Relaxed point defects in CuInO2 (R-3m)

Each is one defect in a periodic cell, named by the atoms that it adds and removes. Nearby atoms may have rearranged, and its site needn't be the most stable one. Unless it was free, the lattice is the bulk crystal's, which may come from another functional.

Cu in place of one O atom (Cu17In16O31, charge +1), loosely relaxed in r2SCAN+rVV10:
64
Lattice="6.5834 -3.8009 -5.7684 0 7.6019 -5.7684 6.5834 3.8009 5.7684" pbc="T T T"
In 6.586 -0.026 -8.586
In 3.29 5.7 -8.582
In 9.884 5.701 -8.582
O 6.582 1.916 -7.591
O 5.009 4.733 -7.636
O 8.162 4.742 -7.628
Cu 6.533 -2.664 -5.759
Cu 3.298 1.894 -5.771
Cu 6.562 1.953 -5.754
Cu 5.057 4.735 -5.793
Cu 8.101 4.75 -5.787
Cu 6.602 7.543 -5.782
O 4.948 4.751 -3.957
O 8.221 4.751 -3.954
O 4.852 -0.897 -3.926
O 8.314 -0.906 -3.927
O 3.291 1.898 -3.935
O 6.578 1.903 -3.922
O 9.88 1.901 -3.936
O 1.635 4.691 -3.924
O 11.537 4.69 -3.924
O 3.3 7.623 -3.911
O 6.591 7.613 -3.944
O 9.869 7.625 -3.92
In 6.585 -1.906 -3.048
In 1.647 0.94 -2.867
In 11.519 0.939 -2.865
In 3.316 3.794 -2.88
In 6.587 3.806 -2.874
In 9.856 3.794 -2.883
In 1.646 6.648 -2.903
In 4.951 6.65 -2.892
In 8.226 6.647 -2.891
In 11.531 6.646 -2.934
In 6.586 9.513 -2.852
In 4.938 0.962 -2.828
In 8.229 0.963 -2.847
O 6.587 -0.058 -1.851
O 3.278 0.008 -1.781
O 9.882 0.01 -1.79
O 1.667 2.847 -1.785
O 11.505 2.849 -1.785
O 4.946 2.866 -1.796
O 8.229 2.861 -1.802
O 3.283 5.704 -1.834
O 6.587 5.705 -1.811
O 9.896 5.705 -1.838
O 4.959 8.541 -1.786
O 8.22 8.537 -1.785
Cu 3.249 0.032 0.039
Cu 9.872 0.039 0.028
Cu 8.225 2.849 0.026
Cu 1.715 2.88 0.033
Cu 4.966 2.874 0.032
Cu 11.441 2.906 0.032
Cu 3.292 5.701 0
Cu 6.58 5.693 0.019
Cu 5.016 8.493 0.031
Cu 8.191 8.474 0.031
Cu 6.649 10.354 0.551
O 4.951 2.846 1.865
O 8.222 2.843 1.862
O 6.583 5.689 1.856
O 6.587 3.831 4.097

Cu in place of one O atom (Cu17In16O31, charge -1), loosely relaxed in r2SCAN+rVV10:
64
Lattice="6.5834 -3.8009 -5.7684 0 7.6019 -5.7684 6.5834 3.8009 5.7684" pbc="T T T"
In 6.582 -0.041 -8.57
In 3.294 5.696 -8.566
In 9.874 5.699 -8.566
O 6.583 1.903 -7.58
O 5.005 4.72 -7.639
O 8.164 4.72 -7.639
Cu 3.306 1.967 -5.783
Cu 6.584 1.984 -5.756
Cu 9.863 1.968 -5.786
Cu 5.035 4.667 -5.803
Cu 8.135 4.667 -5.804
Cu 6.583 7.581 -5.794
Cu 6.6 -2.96 -5.629
O 9.869 1.903 -3.951
O 4.941 4.724 -3.965
O 8.222 4.725 -3.965
O 6.584 7.63 -3.954
O 4.79 -0.883 -3.938
O 8.378 -0.879 -3.939
O 3.299 1.904 -3.95
O 6.582 1.904 -3.925
O 1.667 4.627 -3.919
O 11.495 4.622 -3.92
O 3.299 7.63 -3.931
O 9.865 7.629 -3.929
In 6.584 -1.935 -3.165
In 1.617 6.641 -2.968
In 11.545 6.638 -2.965
In 6.584 3.796 -2.877
In 4.941 6.64 -2.939
In 8.223 6.638 -2.936
In 4.935 0.945 -2.85
In 8.232 0.946 -2.849
In 3.316 3.778 -2.831
In 9.847 3.777 -2.829
In 6.584 9.511 -2.767
O 6.582 -0.088 -1.866
O 3.278 5.728 -1.851
O 3.264 0.019 -1.784
O 9.906 0.021 -1.783
O 1.663 2.814 -1.794
O 4.961 2.847 -1.776
O 8.204 2.845 -1.775
O 11.503 2.812 -1.793
O 6.582 5.706 -1.838
O 9.887 5.727 -1.847
O 4.931 8.495 -1.791
O 8.236 8.495 -1.789
Cu 3.234 0.096 0.026
Cu 9.932 0.092 0.027
Cu 1.696 2.759 0.022
Cu 11.474 2.755 0.024
Cu 6.584 5.702 -0.005
Cu 4.903 8.34 0.023
Cu 8.261 8.349 0.025
Cu 5.005 2.807 0.056
Cu 8.16 2.804 0.057
Cu 6.575 10.022 0.697
O 6.584 5.686 1.825
O 4.968 2.813 1.885
O 8.201 2.812 1.885
In 4.943 4.735 2.874
In 8.226 4.735 2.873
O 6.586 3.854 4.068

Cu in place of one In atom (Cu17In15O32, charge -1, atomic moments summing to 1 μB), loosely relaxed in r2SCAN+rVV10:
64
Lattice="6.5834 -3.8009 -5.7684 0 7.6019 -5.7684 6.5834 3.8009 5.7684" pbc="T T T"
O 6.582 3.803 -9.714
In 4.935 2.85 -8.647
O 6.585 1.91 -7.569
O 4.94 4.759 -7.599
O 8.222 4.755 -7.612
Cu 4.934 4.751 -5.763
Cu 8.235 4.753 -5.778
Cu 9.875 7.598 -5.771
Cu 6.579 2.05 -5.725
O 3.276 1.889 -3.951
O 4.947 4.721 -3.95
O 8.254 4.748 -3.972
O 4.938 -0.922 -3.944
O 8.225 -0.921 -3.945
O 9.882 1.893 -3.948
O 6.577 2.056 -3.894
O 1.644 4.747 -3.941
O 11.526 4.753 -3.94
O 3.298 7.595 -3.943
O 6.582 7.591 -3.944
O 9.873 7.6 -3.943
In 6.581 -1.884 -2.894
In 4.956 1.007 -2.875
In 8.202 1.01 -2.88
In 3.333 3.793 -2.884
Cu 6.583 3.801 -2.884
In 9.831 3.802 -2.892
In 1.648 6.647 -2.885
In 4.962 6.585 -2.896
In 8.208 6.588 -2.901
In 3.29 9.499 -2.887
In 6.582 9.478 -2.882
In 9.874 9.498 -2.888
O 6.587 5.545 -1.877
O 3.289 -0.006 -1.832
O 6.582 0.002 -1.832
O 9.865 -0.001 -1.831
O 1.635 2.843 -1.836
O 4.911 2.848 -1.802
O 11.518 2.846 -1.834
O 8.217 2.874 -1.825
O 3.28 5.703 -1.827
O 9.888 5.706 -1.825
O 4.937 8.516 -1.831
O 8.225 8.517 -1.832
Cu 3.289 0 -0.003
Cu 6.584 -0.001 -0.003
Cu 1.644 2.849 -0.006
Cu 4.933 2.845 0.005
Cu 11.524 2.848 -0.005
Cu 8.232 2.851 -0.012
Cu 6.586 5.549 -0.047
Cu 3.29 5.701 -0.003
Cu 9.876 5.701 -0.004
Cu 8.226 8.549 -0.002
Cu 4.936 8.552 -0.002
O 4.941 2.839 1.837
O 8.223 2.835 1.825
O 6.578 5.685 1.796
In 4.93 4.748 2.877
In 8.229 4.745 2.872
In 6.58 7.599 2.88
O 6.581 3.791 3.938
Cu 6.583 3.799 5.765

In in place of one O atom (Cu16In17O31, charge +1), loosely relaxed in r2SCAN+rVV10:
64
Lattice="6.5834 -3.8009 -5.7684 0 7.6019 -5.7684 6.5834 3.8009 5.7684" pbc="T T T"
In 4.879 2.865 -8.563
In 8.259 2.9 -8.647
O 6.589 1.952 -7.642
O 4.947 4.766 -7.585
O 8.251 4.771 -7.576
Cu 8.224 -0.93 -5.751
Cu 6.589 1.924 -5.798
Cu 10.914 4.415 -5.76
Cu 2.014 4.585 -5.757
Cu 4.842 4.754 -5.759
Cu 8.316 4.752 -5.753
Cu 6.582 7.577 -5.792
Cu 5.034 -0.948 -5.747
Cu 3.266 2.033 -5.701
Cu 9.877 2.025 -5.716
Cu 9.907 7.59 -5.747
Cu 6.694 -2.931 -5.519
O 6.591 1.912 -3.966
O 6.587 7.613 -3.959
O 4.884 -0.873 -3.946
O 8.33 -0.859 -3.946
O 9.888 1.948 -3.892
O 3.296 1.957 -3.883
O 11.449 4.744 -3.908
O 1.711 4.757 -3.912
O 4.913 4.76 -3.929
O 8.258 4.751 -3.924
O 3.304 7.623 -3.944
O 9.895 7.603 -3.93
In 6.604 -1.941 -3.036
In 3.309 -1.87 -2.892
In 9.89 -1.865 -2.882
In 4.957 0.973 -2.85
In 0.005 3.811 -2.9
In 6.583 3.808 -2.911
In 4.946 6.659 -2.891
In 8.221 6.654 -2.899
In 1.654 0.978 -2.85
In 8.228 0.969 -2.843
In 11.539 0.976 -2.849
In 3.321 3.822 -2.777
In 9.852 3.802 -2.759
O 6.591 -0.063 -1.853
O 3.292 0.02 -1.809
O 9.903 0.026 -1.795
O 1.626 2.888 -1.796
O 4.98 2.865 -1.782
O 8.189 2.858 -1.783
O 11.565 2.88 -1.791
O 6.583 5.706 -1.83
O 9.84 5.733 -1.755
O 3.292 5.756 -1.774
O 4.916 8.546 -1.802
O 8.281 8.543 -1.825
Cu 3.294 0.005 0.007
Cu 5.029 2.881 0.041
Cu 8.15 2.887 0.038
Cu 6.586 5.693 0.001
In 6.381 9.765 0.114
O 6.594 5.712 1.832
O 4.979 2.885 1.863
O 8.221 2.886 1.858
In 6.603 1.907 2.842
O 6.6 3.88 4.093

In in place of one O atom (Cu16In17O31, charge +3), loosely relaxed in r2SCAN+rVV10:
64
Lattice="6.5834 -3.8009 -5.7684 0 7.6019 -5.7684 6.5834 3.8009 5.7684" pbc="T T T"
In 3.291 5.682 -8.596
In 9.873 5.686 -8.6
In 4.853 2.795 -8.498
In 8.321 2.782 -8.432
O 6.573 1.904 -7.578
O 5.035 4.732 -7.641
O 8.134 4.74 -7.637
Cu 6.533 -2.157 -6.28
Cu 5.095 4.746 -5.794
Cu 8.081 4.772 -5.793
Cu 6.542 1.922 -5.736
Cu 6.635 7.496 -5.75
Cu 3.211 7.562 -5.699
Cu 9.911 7.604 -5.727
O 4.962 4.739 -3.97
O 8.215 4.74 -3.968
O 4.88 -0.918 -3.91
O 8.278 -0.93 -3.933
O 3.312 1.869 -3.916
O 6.572 1.881 -3.909
O 9.868 1.88 -3.93
O 1.648 4.756 -3.908
O 11.526 4.755 -3.92
O 3.247 7.565 -3.873
O 6.595 7.571 -3.932
O 9.908 7.582 -3.896
In 6.583 -1.819 -2.943
In 3.341 3.77 -2.916
In 6.588 3.787 -2.862
In 9.836 3.774 -2.912
In 4.968 6.619 -2.886
In 8.217 6.615 -2.879
In 4.942 0.959 -2.779
In 8.226 0.965 -2.824
O 3.264 -0.024 -1.755
O 6.597 -0.026 -1.8
O 9.889 -0.013 -1.783
O 1.656 2.847 -1.805
O 11.52 2.847 -1.783
O 4.934 2.861 -1.783
O 8.241 2.856 -1.789
O 3.374 5.623 -1.787
O 9.825 5.633 -1.781
O 6.59 5.686 -1.797
O 4.954 8.538 -1.796
O 8.216 8.531 -1.784
Cu 4.898 2.88 0.039
Cu 8.259 2.866 0.035
Cu 1.827 2.966 0.019
Cu 11.303 3.006 0.044
Cu 3.359 5.587 0.026
Cu 9.854 5.601 0.038
Cu 6.581 5.674 0.026
Cu 4.951 8.532 0.023
Cu 8.229 8.49 0.035
In 6.685 10.655 0.344
O 4.933 2.825 1.862
O 8.233 2.824 1.861
O 6.582 5.677 1.863
In 6.584 1.865 2.832
In 4.904 4.725 2.855
In 8.262 4.725 2.854
In 6.583 7.584 2.892
O 6.59 3.815 4.043

In in place of one O atom (Cu16In17O31, charge -1), loosely relaxed in r2SCAN+rVV10:
64
Lattice="6.5834 -3.8009 -5.7684 0 7.6019 -5.7684 6.5834 3.8009 5.7684" pbc="T T T"
In 3.309 5.679 -8.635
In 9.859 5.679 -8.637
In 5.041 2.82 -8.5
In 8.127 2.822 -8.498
O 4.985 4.813 -7.609
O 8.185 4.814 -7.608
O 6.585 1.662 -7.39
Cu 6.588 -2.534 -5.852
Cu 11.266 4.537 -5.769
Cu 1.895 4.566 -5.763
Cu 4.927 4.806 -5.792
Cu 8.242 4.806 -5.791
Cu 6.584 7.451 -5.801
Cu 3.295 1.916 -5.736
Cu 9.874 1.914 -5.735
Cu 3.157 7.532 -5.717
Cu 10.009 7.529 -5.713
Cu 6.586 1.661 -5.595
O 4.765 -0.805 -3.954
O 8.403 -0.803 -3.954
O 4.931 4.722 -3.957
O 8.233 4.724 -3.955
O 6.584 7.591 -3.966
O 3.326 1.891 -3.908
O 9.842 1.889 -3.907
O 1.705 4.662 -3.924
O 11.461 4.653 -3.928
O 3.21 7.549 -3.904
O 9.953 7.55 -3.9
O 6.586 1.867 -3.797
In 6.585 -1.975 -3.287
In 6.583 3.797 -2.89
In 4.912 6.625 -2.938
In 8.253 6.626 -2.932
In 3.31 3.781 -2.838
In 9.858 3.781 -2.839
In 6.584 9.482 -2.829
In 4.934 0.924 -2.742
In 8.236 0.923 -2.74
O 6.584 -0.158 -1.858
O 6.582 5.7 -1.858
O 3.234 -0.024 -1.767
O 9.934 -0.025 -1.762
O 1.658 2.814 -1.826
O 11.509 2.815 -1.825
O 4.953 2.868 -1.779
O 8.216 2.869 -1.779
O 3.291 5.696 -1.791
O 9.878 5.696 -1.792
O 4.897 8.475 -1.836
O 8.271 8.479 -1.831
Cu 4.957 2.856 0.034
Cu 8.207 2.859 0.034
Cu 1.755 2.974 -0.007
Cu 11.413 2.972 -0.007
Cu 6.577 5.685 -0.036
In 6.568 10.234 0.365
O 4.953 2.798 1.849
O 8.215 2.797 1.849
O 6.582 5.682 1.781
In 4.924 4.729 2.843
In 8.244 4.73 2.84
In 6.583 7.546 2.87
O 6.586 3.899 3.928

In in place of one O atom (Cu16In17O31, charge +2, atomic moments summing to 0.9 μB), loosely relaxed in r2SCAN+rVV10:
64
Lattice="6.5834 -3.8009 -5.7684 0 7.6019 -5.7684 6.5834 3.8009 5.7684" pbc="T T T"
In 6.585 -0.017 -8.633
In 3.294 5.705 -8.584
In 9.878 5.706 -8.589
In 4.849 2.807 -8.469
In 8.325 2.807 -8.467
O 6.587 1.917 -7.587
O 5.038 4.756 -7.645
O 8.137 4.757 -7.647
Cu 6.572 -2.339 -5.898
Cu 1.71 4.646 -5.751
Cu 11.45 4.639 -5.752
Cu 5.084 4.782 -5.802
Cu 8.09 4.787 -5.804
Cu 6.583 7.451 -5.81
Cu 6.588 1.927 -5.742
Cu 3.233 7.623 -5.699
Cu 9.934 7.62 -5.698
O 4.954 4.741 -3.97
O 8.217 4.743 -3.973
O 6.586 7.583 -3.979
O 4.793 -0.862 -3.945
O 8.375 -0.859 -3.944
O 3.3 1.886 -3.909
O 6.587 1.886 -3.914
O 9.873 1.885 -3.907
O 11.501 4.747 -3.907
O 1.668 4.751 -3.907
O 3.262 7.586 -3.879
O 9.908 7.587 -3.877
In 6.585 -1.888 -3.162
In 1.663 0.939 -2.875
In 11.51 0.937 -2.878
In 3.334 3.777 -2.891
In 6.589 3.79 -2.876
In 9.834 3.776 -2.892
In 4.968 6.628 -2.908
In 8.204 6.625 -2.905
In 4.945 0.95 -2.795
In 8.225 0.951 -2.791
O 6.584 -0.11 -1.867
O 1.658 2.863 -1.802
O 4.948 2.858 -1.791
O 8.227 2.857 -1.785
O 11.513 2.861 -1.803
O 3.376 5.65 -1.774
O 9.801 5.648 -1.776
O 6.585 5.691 -1.807
O 4.949 8.522 -1.811
O 8.221 8.521 -1.81
O 3.264 0.003 -1.747
O 9.909 0.002 -1.747
Cu 4.929 2.879 0.032
Cu 8.251 2.881 0.037
Cu 1.839 2.971 0.01
Cu 11.322 2.973 0.009
Cu 3.362 5.634 0.046
Cu 9.829 5.629 0.044
Cu 6.585 5.689 0.022
In 6.574 10.429 0.315
O 4.946 2.841 1.86
O 8.227 2.842 1.865
O 6.586 5.689 1.858
In 6.585 1.877 2.833
O 6.587 3.844 4.062

In in place of one Cu atom (Cu15In17O32, charge +2), loosely relaxed in r2SCAN+rVV10:
64
Lattice="6.5834 -3.8009 -5.7684 0 7.6019 -5.7684 6.5834 3.8009 5.7684" pbc="T T T"
O 6.595 3.847 -9.7
In 8.231 2.831 -8.627
In 6.57 5.704 -8.436
O 6.567 1.897 -7.61
O 4.894 4.702 -7.582
O 8.257 4.731 -7.568
In 6.883 -2.939 -5.771
Cu 3.315 1.94 -5.798
Cu 6.581 1.905 -5.782
Cu 4.877 4.641 -5.763
Cu 4.958 -0.994 -5.737
Cu 1.689 4.674 -5.749
Cu 8.28 4.709 -5.745
O 3.32 1.908 -3.975
O 6.579 1.882 -3.957
O 9.862 1.898 -3.951
O 3.247 7.599 -3.98
O 9.871 7.594 -3.971
O 4.972 -0.985 -3.917
O 8.197 -0.974 -3.941
O 1.648 4.735 -3.926
O 4.931 4.732 -3.949
O 8.232 4.731 -3.93
O 11.507 4.715 -3.944
O 6.582 7.604 -3.927
In 4.938 0.956 -2.879
In 8.223 0.956 -2.881
In 3.304 3.795 -2.888
In 6.581 3.79 -2.884
In 9.865 3.789 -2.865
In 4.935 6.635 -2.912
In 8.224 6.634 -2.892
In 11.503 6.63 -2.928
In 3.297 9.487 -2.871
In 9.858 9.473 -2.882
In 6.579 9.468 -2.831
O 3.248 0.003 -1.853
O 6.58 0.035 -1.793
O 9.879 -0.004 -1.849
O 1.638 2.813 -1.817
O 4.926 2.842 -1.814
O 8.225 2.832 -1.822
O 11.544 2.806 -1.787
O 3.293 5.69 -1.828
O 6.572 5.69 -1.84
O 9.882 5.693 -1.843
O 4.916 8.518 -1.825
O 8.235 8.527 -1.802
Cu 3.188 0.013 -0.03
Cu 9.855 -0.007 -0.025
Cu 6.613 0.067 0.028
Cu 4.937 2.847 0.01
Cu 8.178 2.75 -0.006
Cu 1.73 2.969 0.006
Cu 3.291 5.706 -0.005
Cu 6.564 5.708 -0.022
Cu 4.879 8.449 -0.001
O 4.948 2.823 1.836
O 8.206 2.79 1.815
O 6.57 5.713 1.803
In 8.246 4.733 2.708
In 4.92 4.739 2.814
In 6.575 7.601 2.866
O 6.603 3.832 3.932

In in place of one Cu atom (Cu15In17O32, charge +1, atomic moments summing to 0.9 μB), loosely relaxed in r2SCAN+rVV10:
64
Lattice="6.5834 -3.8009 -5.7684 0 7.6019 -5.7684 6.5834 3.8009 5.7684" pbc="T T T"
O 6.582 3.809 -9.661
In 8.224 2.83 -8.625
In 9.875 5.689 -8.638
In 6.572 5.7 -8.48
O 6.569 1.88 -7.59
O 4.895 4.709 -7.574
O 8.253 4.734 -7.562
In 6.892 -2.933 -5.775
Cu 3.313 1.923 -5.794
Cu 6.585 1.895 -5.767
Cu 1.689 4.674 -5.76
Cu 4.875 4.651 -5.758
Cu 4.949 -0.983 -5.744
Cu 8.273 4.722 -5.742
O 3.316 1.896 -3.975
O 9.86 1.894 -3.954
O 3.253 7.594 -3.966
O 9.871 7.591 -3.959
O 4.957 -0.978 -3.911
O 8.218 -0.948 -3.915
O 6.581 1.884 -3.944
O 1.644 4.742 -3.94
O 4.933 4.73 -3.944
O 8.231 4.731 -3.927
O 11.509 4.716 -3.947
O 6.58 7.598 -3.928
In 4.935 0.946 -2.877
In 8.226 0.949 -2.868
In 3.296 3.793 -2.9
In 6.581 3.789 -2.883
In 9.87 3.786 -2.87
In 4.928 6.637 -2.911
In 8.226 6.636 -2.891
In 11.509 6.627 -2.911
In 6.576 9.472 -2.852
In 9.862 9.478 -2.878
O 3.248 0.003 -1.85
O 6.576 0.025 -1.79
O 9.891 0 -1.835
O 1.661 2.838 -1.836
O 4.927 2.842 -1.826
O 8.225 2.835 -1.825
O 11.526 2.816 -1.807
O 3.292 5.689 -1.83
O 6.571 5.692 -1.846
O 9.877 5.69 -1.841
O 4.917 8.518 -1.826
O 8.231 8.525 -1.813
Cu 3.187 0.014 -0.023
Cu 9.865 0.001 -0.013
Cu 6.608 0.052 0.028
Cu 4.929 2.842 -0.004
Cu 8.189 2.752 -0.01
Cu 1.772 3.017 0.01
Cu 3.287 5.698 -0.008
Cu 6.568 5.727 -0.027
Cu 4.88 8.451 -0.002
O 4.931 2.817 1.818
O 8.218 2.792 1.807
O 6.572 5.715 1.794
In 8.236 4.734 2.736
In 4.925 4.736 2.816
In 6.579 7.594 2.875
O 6.586 3.798 3.887
